Relaxed structures from a DFT study of the aqueous equilibrium [TaO(OH)3(H2O)2] + C5H8O2 ⇌ [Ta(C5H7O2)(OH)4] + 2 H2O; ligand, in any protonation state: acetylacetonate

They can include metastable forms and fragments. Learned potentials proposed many of the starting structures.

A dissolved species (5 C, 11 H, 6 O and 1 Ta atoms, singlet), relaxed in B3LYP-D4 in a continuum of water:
23
pbc="F F F"
Ta 1.153 0.775 -1.381
C -2.974 0.527 0.255
C -1.507 0.227 0.222
O -0.843 0.781 -0.732
C -0.918 -0.606 1.182
C 0.452 -0.92 1.211
C 1.008 -1.808 2.283
O 1.296 -0.48 0.35
H -3.119 1.617 0.324
H -3.431 0.199 -0.694
H -3.477 0.034 1.095
H -1.558 -1.028 1.954
H 0.235 -2.153 2.98
H 1.498 -2.677 1.813
H 1.787 -1.259 2.837
O 1.281 2.318 -0.189
O 0.56 -0.817 -2.355
O 0.92 1.928 -2.929
O 3.044 0.455 -1.558
H 0.599 2.656 0.41
H -0.304 -1.247 -2.291
H 0.695 1.568 -3.801
H 3.603 -0.091 -0.985

A dissolved species (5 C, 9 H, 5 O and 1 Ta atoms, singlet), relaxed in B3LYP-D4 in a continuum of water:
20
pbc="F F F"
Ta -1.834 -0.817 -0.801
C 0.992 2.605 -0.837
C 0.525 1.243 -0.435
O -0.623 0.88 -0.9
C 1.297 0.422 0.397
C 0.888 -0.858 0.784
C 1.737 -1.719 1.662
O -0.237 -1.373 0.41
H 1.026 2.665 -1.938
H 0.258 3.353 -0.495
H 1.979 2.84 -0.422
H 2.257 0.793 0.75
H 1.17 -1.977 2.572
H 1.954 -2.664 1.138
H 2.676 -1.224 1.939
O -1.501 -1.57 -2.357
O -2.891 -2.146 0.142
O -3.316 0.43 -1.055
H -3.087 -2.081 1.09
H -3.27 1.198 -1.643

A dissolved species (5 C, 13 H, 7 O and 1 Ta atoms, singlet), relaxed in B3LYP-D4 in a continuum of water:
26
pbc="F F F"
Ta -1.38 0.742 0.713
C 3.085 0.457 1.289
C 1.791 0.158 0.59
O 0.739 0.65 1.141
C 1.771 -0.612 -0.577
C 0.581 -0.937 -1.245
C 0.602 -1.801 -2.471
O -0.572 -0.537 -0.864
H 3.028 0.093 2.328
H 3.224 1.55 1.337
H 3.944 -0.001 0.785
H 2.713 -0.991 -0.971
H 0.13 -1.257 -3.306
H 1.62 -2.097 -2.753
H -0.005 -2.703 -2.288
O -3.194 1.413 1.183
O -1.576 -1.01 1.573
O -2.977 0.012 -0.817
O -1.053 1.823 2.346
O -0.974 2.111 -0.628
H -3.199 1.966 1.977
H -1.196 -1.828 1.223
H -2.669 -0.781 -1.287
H -3.84 -0.197 -0.422
H -0.115 1.824 2.589
H -0.479 1.954 -1.444

A dissolved species (5 C, 11 H, 6 O and 1 Ta atoms, singlet), relaxed in B3LYP-D4 in a continuum of water:
23
pbc="F F F"
Ta 1.804 -0.723 0.257
C -0.918 2.763 1
C -0.545 1.398 0.506
O 0.666 1.032 0.724
C -1.491 0.592 -0.151
C -1.221 -0.696 -0.629
C -2.281 -1.507 -1.31
O -0.07 -1.262 -0.517
H -0.739 2.814 2.087
H -1.965 3.01 0.787
H -0.258 3.509 0.529
H -2.495 0.99 -0.29
H -1.937 -1.775 -2.322
H -3.234 -0.968 -1.375
H -2.426 -2.45 -0.757
O 3.267 0.208 1.096
O 2.745 -2.357 -0.214
O 1.083 -1.536 1.88
O 2.034 0.045 -1.53
H 3.254 1.094 1.487
H 3.189 -2.46 -1.069
H 0.181 -1.854 2.026
H 1.358 0.133 -2.217

A dissolved species with 12 outer waters (5 C, 35 H, 18 O and 1 Ta atoms, singlet), relaxed in B3LYP-D4 in a continuum of water:
59
pbc="F F F"
Ta 1.13 -0.219 -0.378
C -1.52 2.846 1.601
C -1.198 1.616 0.808
O 0.049 1.38 0.599
C -2.235 0.784 0.36
C -2.055 -0.368 -0.416
C -3.238 -1.173 -0.863
O -0.904 -0.788 -0.807
H -1.242 2.671 2.654
H -2.587 3.096 1.555
H -0.916 3.692 1.242
H -3.254 1.066 0.616
H -3.335 -1.091 -1.958
H -4.168 -0.833 -0.393
H -3.065 -2.236 -0.633
O 2.783 0.544 0.116
O 1.72 -1.814 -1.303
O 0.838 -1.216 1.285
O 0.914 0.858 -2.004
H 3.166 1.461 0.229
H 1.778 -1.929 -2.291
H 0.121 -1.876 1.444
H 0.104 0.966 -2.559
O 0.358 3.489 4.689
H 0.864 3.271 3.866
H -0.341 4.095 4.401
O 0.028 -3.988 -1.007
H 0.618 -3.196 -1.058
H -0.728 -3.755 -1.569
O -0.47 0.871 5.028
H -0.273 1.836 4.94
H -1.262 0.731 4.488
O -1.306 1.05 -3.621
H -1.369 0.072 -3.703
H -2.075 1.303 -3.089
O 3.547 3.059 0.435
H 2.915 3.351 -0.266
H 3.024 3.076 1.267
O 1.783 2.565 2.534
H 1.15 2.321 1.826
H 1.966 1.684 2.946
O 1.625 -5.085 -3.082
H 1.033 -4.872 -2.327
H 1.131 -5.725 -3.617
O 1.748 3.485 -1.629
H 1.438 2.556 -1.766
H 0.956 3.974 -1.359
O -1.004 -3.239 1.495
H -1.905 -2.915 1.339
H -0.715 -3.601 0.625
O -1.035 -1.705 -3.467
H -1.756 -2.336 -3.606
H -0.978 -1.579 -2.494
O 1.614 -2.409 -3.93
H 1.655 -3.379 -3.768
H 0.651 -2.205 -3.922
O 1.789 0.01 3.593
H 1.457 -0.464 2.794
H 0.98 0.216 4.115

A dissolved species with 12 outer waters (5 C, 35 H, 18 O and 1 Ta atoms, singlet), relaxed in B3LYP-D4 in a continuum of water:
59
pbc="F F F"
Ta -0.745 -1.082 1.051
C -3.629 2.323 1.389
C -3.175 0.95 0.995
O -2.013 0.602 1.412
C -4 0.115 0.222
C -3.661 -1.197 -0.133
C -4.617 -2.068 -0.887
O -2.532 -1.735 0.167
H -3.604 2.412 2.487
H -4.638 2.549 1.023
H -2.915 3.061 0.989
H -4.977 0.492 -0.078
H -4.144 -2.391 -1.829
H -5.561 -1.553 -1.106
H -4.818 -2.977 -0.298
O 0.615 -0.022 1.894
O 0.272 -2.677 0.625
O -1.481 -1.92 2.655
O -0.455 -0.305 -0.746
H 0.611 0.969 1.999
H 0.844 -2.78 -0.177
H -2.355 -2.311 2.783
H -0.961 -0.566 -1.56
O 1.757 -2.943 -1.661
H 2.562 -3.482 -1.647
H 2.052 -2 -1.748
O 2.165 -0.256 -1.574
H 1.217 -0.225 -1.285
H 2.662 -0.204 -0.726
O 3.828 3.863 -0.869
H 4.691 3.702 -1.278
H 3.176 3.356 -1.425
O -1.737 -1.173 -2.963
H -1.408 -2.11 -2.928
H -1.356 -0.801 -3.772
O 5.134 3.416 3.572
H 6.041 3.343 3.239
H 4.566 3.127 2.817
O -0.722 -3.692 -2.716
H 0.198 -3.46 -2.457
H -1.083 -4.114 -1.904
O 1.963 2.468 -2.253
H 2.162 1.513 -2.127
H 1.139 2.585 -1.718
O -1.454 -4.747 -0.207
H -0.868 -4.08 0.216
H -1.009 -5.595 -0.063
O -0.305 2.5 -0.674
H -0.436 1.525 -0.707
H 0.021 2.658 0.238
O 3.457 2.631 1.535
H 3.646 3.077 0.669
H 3.5 1.664 1.347
O 3.216 -0.076 0.997
H 2.323 -0.198 1.401
H 3.782 -0.759 1.386
O 0.784 2.648 1.911
H 1.77 2.756 1.829
H 0.506 3.192 2.663
